Relaxed structures: Fm-3m NiSi2(110) on Cmcm Nb2B3(010)

3 cells of NiSi2(110) on 6 of Nb2B3(010), with [1-1-2] along [100]; the film is strained by +0.7% and +0.3% in the plane and −0.1% along its normal. The learned potential PET-MAD placed the film on the substrate, for up to three pairs of terminations. DFT then relaxed up to 6 Å on each side of the interface, with the rest of the substrate held and the rest of the film rigid, and the same atoms of each slab alone.

The interface (72 B, 48 Nb, 21 Ni and 42 Si atoms), relaxed in r2SCAN+rVV10:
183
Lattice="0 6.6035 0 -9.3698 0 0 0 0 44.8" pbc="T T F"
Nb -8.588 1.65 6.835
Nb -5.465 1.65 6.835
Nb -2.341 1.65 6.835
Nb -8.588 4.951 6.835
Nb -5.465 4.951 6.835
Nb -2.341 4.951 6.835
B -7.026 3.297 7.533
B -3.903 3.297 7.533
B -0.78 3.297 7.533
B -7.026 6.599 7.533
B -3.903 6.599 7.533
B -0.78 6.599 7.533
B -8.588 3.3 8.474
B -5.465 3.3 8.474
B -2.342 3.3 8.474
B -8.588 6.601 8.474
B -5.465 6.601 8.474
B -2.342 6.601 8.474
Nb -7.028 1.649 9.391
Nb -3.905 1.649 9.391
Nb -0.781 1.649 9.391
Nb -7.028 4.951 9.391
Nb -3.905 4.951 9.391
Nb -0.781 4.951 9.391
B -8.59 3.3 10.273
B -5.467 3.3 10.273
B -2.343 3.3 10.273
B -8.59 6.602 10.273
B -5.467 6.602 10.273
B -2.343 6.602 10.273
B -7.028 3.3 11.169
B -3.905 3.3 11.169
B -0.782 3.3 11.169
B -7.028 6.602 11.169
B -3.905 6.602 11.169
B -0.782 6.602 11.169
Nb -8.589 1.651 12.045
Nb -5.466 1.651 12.045
Nb -2.342 1.651 12.045
Nb -8.589 4.953 12.045
Nb -5.466 4.953 12.045
Nb -2.342 4.953 12.045
B -7.027 0 12.955
B -3.904 0 12.955
B -0.781 0 12.955
B -7.027 3.302 12.955
B -3.904 3.302 12.955
B -0.781 3.302 12.955
B -8.589 0 13.918
B -5.466 0 13.918
B -2.342 0 13.918
B -8.589 3.302 13.918
B -5.466 3.302 13.918
B -2.342 3.302 13.918
Nb -7.027 1.651 14.645
Nb -3.904 1.651 14.645
Nb -0.781 1.651 14.645
Nb -7.027 4.953 14.645
Nb -3.904 4.953 14.645
Nb -0.781 4.953 14.645
Nb -8.589 0 16.495
Nb -5.466 0 16.495
Nb -2.342 0 16.495
Nb -8.589 3.302 16.495
Nb -5.466 3.302 16.495
Nb -2.342 3.302 16.495
B -7.027 1.651 17.222
B -3.904 1.651 17.222
B -0.781 1.651 17.222
B -7.027 4.953 17.222
B -3.904 4.953 17.222
B -0.781 4.953 17.222
B -8.589 1.651 18.186
B -5.466 1.651 18.186
B -2.342 1.651 18.186
B -8.589 4.953 18.186
B -5.466 4.953 18.186
B -2.342 4.953 18.186
Nb -7.027 0 19.096
Nb -3.904 0 19.096
Nb -0.781 0 19.096
Nb -7.027 3.302 19.096
Nb -3.904 3.302 19.096
Nb -0.781 3.302 19.096
B -2.344 1.65 19.986
B -8.592 1.651 19.983
B -5.466 1.651 19.983
B -8.593 4.953 19.985
B -5.465 4.951 19.985
B -2.343 4.952 19.989
B -3.903 1.649 20.878
B -7.03 1.651 20.873
B -0.786 1.651 20.876
B -3.904 4.947 20.878
B -7.029 4.954 20.872
B -0.784 4.959 20.88
Nb -8.598 0.013 21.766
Nb -5.463 0.002 21.761
Nb -2.341 0.002 21.782
Nb -8.594 3.299 21.764
Nb -5.459 3.292 21.763
Nb -2.344 3.296 21.771
B -3.912 1.642 22.713
B -7.031 1.655 22.702
B -0.791 1.651 22.703
B -3.903 4.93 22.703
B -7.035 4.959 22.677
B -0.786 4.972 22.707
B -8.598 1.64 23.576
B -5.467 1.648 23.573
B -2.369 1.664 23.59
B -5.475 4.942 23.561
B -2.337 4.945 23.586
B -8.598 4.979 23.576
Nb -7.042 3.338 24.35
Nb -3.943 3.322 24.445
Nb -0.737 3.304 24.38
Nb -7.022 6.592 24.399
Nb -3.915 6.56 24.395
Nb -0.851 0.017 24.463
Si -8.588 4.97 25.975
Si -5.667 2.63 26.538
Si -2.546 0.309 26.626
Ni -1.787 4.684 26.576
Si -4.198 4.787 26.615
Ni -4.984 0.396 26.75
Si -1.12 2.353 26.658
Ni -8.108 2.617 26.657
Si -7.306 0.43 26.833
Si -8.947 1.489 28.498
Si -7.369 3.684 28.504
Si -2.662 3.684 28.467
Si -1.133 5.801 28.488
Ni -1.952 1.441 28.576
Si -4.278 1.51 28.565
Ni -5.018 3.735 28.554
Ni -8.187 5.857 28.555
Si -5.823 5.889 28.56
Si -7.397 0.355 30.436
Si -2.722 0.355 30.43
Ni -8.171 2.558 30.43
Si -5.837 2.595 30.403
Si -1.147 2.563 30.429
Si -8.964 4.761 30.413
Si -4.263 4.786 30.441
Ni -1.939 4.761 30.443
Ni -5.064 0.386 30.466
Si -8.976 1.467 32.321
Si -4.281 1.472 32.321
Ni -1.943 1.47 32.32
Si -7.404 3.673 32.321
Ni -5.067 3.671 32.32
Si -2.73 3.668 32.321
Ni -8.19 5.873 32.32
Si -5.853 5.869 32.321
Si -1.157 5.875 32.321
Si -7.396 0.384 34.192
Ni -5.067 0.37 34.201
Si -2.737 0.353 34.193
Ni -8.19 2.571 34.201
Si -5.861 2.554 34.193
Si -1.149 2.585 34.192
Si -8.984 4.755 34.193
Si -4.272 4.786 34.192
Ni -1.943 4.772 34.201
Ni -1.944 1.471 35.985
Ni -5.067 3.672 35.985
Ni -8.191 5.873 35.985
Si -8.98 1.461 36.138
Si -4.277 1.479 36.139
Si -7.4 3.68 36.139
Si -2.734 3.662 36.138
Si -5.857 5.864 36.138
Si -1.154 5.881 36.139
Ni -5.069 0.369 37.917
Ni -8.192 2.571 37.917
Ni -1.946 4.772 37.917
Si -7.454 0.301 38.029
Si -2.68 0.433 38.026
Si -1.207 2.502 38.029
Si -5.803 2.634 38.026
Si -4.331 4.703 38.029
Si -8.927 4.835 38.026

The strained slab of Fm-3m NiSi2(110) alone (21 Ni and 42 Si atoms), relaxed in r2SCAN+rVV10:
63
Lattice="0 6.6035 0 -9.3698 0 0 0 0 25.6" pbc="T T F"
Si -7.482 0.292 7.095
Si -2.683 0.41 7.095
Si -1.235 2.493 7.095
Si -5.807 2.611 7.095
Si -4.359 4.694 7.095
Si -8.93 4.812 7.095
Ni -5.083 0.351 7.178
Ni -8.206 2.552 7.178
Ni -1.959 4.753 7.178
Si -8.987 1.446 8.963
Si -4.301 1.457 8.963
Si -2.74 3.647 8.963
Si -7.424 3.658 8.963
Si -5.864 5.849 8.963
Si -1.177 5.859 8.963
Ni -1.959 1.452 9.118
Ni -5.082 3.653 9.118
Ni -8.205 5.854 9.118
Si -2.748 0.345 10.922
Si -7.415 0.357 10.921
Ni -5.082 0.351 10.906
Si -5.872 2.547 10.922
Ni -8.205 2.552 10.906
Si -1.169 2.558 10.921
Si -8.995 4.748 10.922
Si -4.292 4.759 10.921
Ni -1.958 4.753 10.906
Si -8.992 1.449 12.803
Si -4.296 1.454 12.803
Ni -1.959 1.453 12.803
Si -7.419 3.656 12.803
Ni -5.082 3.654 12.803
Si -2.745 3.65 12.803
Ni -8.205 5.855 12.803
Si -5.868 5.852 12.803
Si -1.173 5.857 12.803
Si -2.753 0.336 14.675
Si -7.411 0.366 14.675
Ni -5.082 0.352 14.683
Si -5.876 2.537 14.675
Ni -8.205 2.554 14.683
Si -1.165 2.567 14.675
Si -8.999 4.738 14.675
Si -4.288 4.769 14.675
Ni -1.959 4.755 14.683
Ni -1.96 1.453 16.467
Ni -5.083 3.655 16.467
Ni -8.206 5.856 16.467
Si -8.996 1.444 16.621
Si -4.293 1.461 16.621
Si -2.749 3.645 16.621
Si -7.416 3.662 16.621
Si -5.872 5.846 16.621
Si -1.169 5.863 16.621
Ni -5.084 0.352 18.4
Ni -8.208 2.553 18.4
Ni -1.961 4.754 18.4
Si -7.469 0.283 18.512
Si -2.695 0.415 18.509
Si -1.223 2.485 18.512
Si -5.819 2.617 18.509
Si -4.346 4.686 18.512
Si -8.942 4.818 18.509
